Relaxed structures: P63/mmc Co(0001) on Pm-3m LuMg(110)

11 cells of Co(0001) on 3 of LuMg(110), with [5-4-10] along [1-11]; the film is strained by +3.7% and −2.8% in the plane and −0.5% along its normal. The learned potential PET-MAD placed the film on the substrate, for up to three pairs of terminations. DFT then relaxed up to 6 Å on each side of the interface, with the rest of the substrate held and the rest of the film rigid, and the same atoms of each slab alone.

The strained slab of P63/mmc Co(0001) alone (Co66), relaxed in r2SCAN+rVV10:
66
Lattice="3.7097 5.2462 0 -7.4193 5.2462 0 0 0 23.04" pbc="T T F"
Co -0.733 2.434 6.585
Co -3.094 3.388 6.585
Co 1.29 3.865 6.585
Co -5.455 4.342 6.585
Co -1.07 4.819 6.585
Co 3.314 5.296 6.585
Co -3.431 5.772 6.585
Co 0.953 6.249 6.585
Co -5.792 6.726 6.585
Co -1.408 7.203 6.585
Co -3.768 8.157 6.585
Co -1.347 1.122 8.506
Co 0.676 2.553 8.506
Co -1.684 3.507 8.506
Co 2.7 3.984 8.506
Co -4.045 4.46 8.506
Co 0.339 4.937 8.506
Co -6.406 5.414 8.506
Co -2.022 5.891 8.506
Co -4.382 6.845 8.506
Co 0.002 7.322 8.506
Co -2.359 8.276 8.506
Co -0.699 2.463 10.553
Co -3.06 3.417 10.553
Co 1.324 3.894 10.553
Co -5.421 4.371 10.553
Co -1.036 4.848 10.553
Co 3.348 5.325 10.553
Co -3.397 5.802 10.553
Co 0.987 6.279 10.553
Co -5.758 6.756 10.553
Co -1.374 7.233 10.553
Co -3.734 8.187 10.553
Co -1.311 1.145 12.516
Co 0.713 2.575 12.516
Co -1.648 3.529 12.516
Co 2.736 4.006 12.516
Co -4.009 4.483 12.516
Co 0.375 4.96 12.516
Co -6.37 5.437 12.516
Co -1.986 5.914 12.516
Co -4.346 6.868 12.516
Co 0.038 7.345 12.516
Co -2.323 8.299 12.516
Co -0.749 2.417 14.508
Co -3.11 3.37 14.508
Co 1.274 3.847 14.508
Co -5.47 4.324 14.508
Co -1.086 4.801 14.508
Co 3.298 5.278 14.508
Co -3.447 5.755 14.508
Co 0.937 6.232 14.508
Co -5.808 6.709 14.508
Co -1.423 7.186 14.508
Co -3.784 8.14 14.508
Co -1.311 1.145 16.5
Co 0.713 2.575 16.5
Co -1.648 3.529 16.5
Co 2.736 4.006 16.5
Co -4.009 4.483 16.5
Co 0.375 4.96 16.5
Co -6.37 5.437 16.5
Co -1.986 5.914 16.5
Co -4.346 6.868 16.5
Co 0.038 7.345 16.5
Co -2.323 8.299 16.5
